Relaxed point defects in NaCa14B5N15 (P4)

Each is one defect in a periodic cell, named by the atoms that it adds and removes. Nearby atoms may have rearranged, and its site needn't be the most stable one. Unless it was free, the lattice is the bulk crystal's, which may come from another functional.

One N vacancy (B10Ca28N29Na2), relaxed in r2SCAN:
69
Lattice="-7.8801 -7.8801 0 0 7.8801 8.1479 -15.7602 15.7602 16.2958" pbc="T T T"
Ca -8.714 -5.497 2.28
N -3.128 1.516 2.702
N -4.738 -1.504 2.765
B -9.417 -3.144 4.044
B -3.144 1.537 4.044
B -7.88 0 4.08
N -7.88 0 5.429
N -6.331 3.157 5.393
N -1.549 4.724 5.393
Ca -3.94 3.94 5.766
Ca -10.239 -0.82 5.883
Ca -5.521 0.82 5.883
Ca -8.675 2.372 5.9
N -3.94 3.94 7.971
N -13.359 0.869 8.153
Ca -10.983 1.415 8.193
N -8.749 2.401 8.153
Ca -6.235 3.179 8.176
Ca -9.295 4.778 8.193
N -7.072 5.542 8.165
Ca -4.701 6.235 8.176
N -2.338 7.072 8.165
Ca -7.88 7.88 8.181
Ca -10.264 7.046 10.428
Ca -5.497 8.714 10.428
Ca -16.615 2.362 10.456
Na -11.82 3.94 10.508
Ca -7.026 5.518 10.456
N -14.244 3.128 10.85
N -9.396 4.752 10.85
N -12.632 6.364 10.85
N -7.88 7.88 10.883
N -11.022 9.384 10.913
B -12.616 6.343 12.192
B -15.76 7.88 12.228
B -6.343 11.025 12.192
B -17.311 4.73 12.25
B -11.03 9.431 12.25
N -12.604 6.331 13.541
N -15.76 7.88 13.577
N -11.036 9.478 13.603
N -14.163 11.036 13.603
N -9.478 12.604 13.603
Ca -11.82 11.82 13.841
Ca -18.132 7.085 14.048
Ca -13.389 8.675 14.048
Ca -16.581 10.239 14.031
Ca -7.06 13.401 14.031
N -21.302 8.688 16.312
Ca -18.939 9.525 16.324
N -16.568 10.218 16.312
Ca -14.346 10.983 16.341
Ca -17.405 12.581 16.324
N -14.891 13.359 16.301
Ca -12.658 14.346 16.341
N -10.281 14.891 16.301
Ca -15.76 15.76 16.329
Na -19.7 11.82 18.555
Ca -14.926 13.377 18.575
Ca -18.122 14.906 18.604
Ca -13.398 16.615 18.604
N -15.76 15.76 19.031
N -22.136 11.022 19.06
N -17.264 12.618 19.06
B -20.49 14.21 20.398
B -14.21 18.91 20.398
N -18.917 17.31 21.689
N -20.484 14.163 21.751
Ca -14.965 21.269 22.196
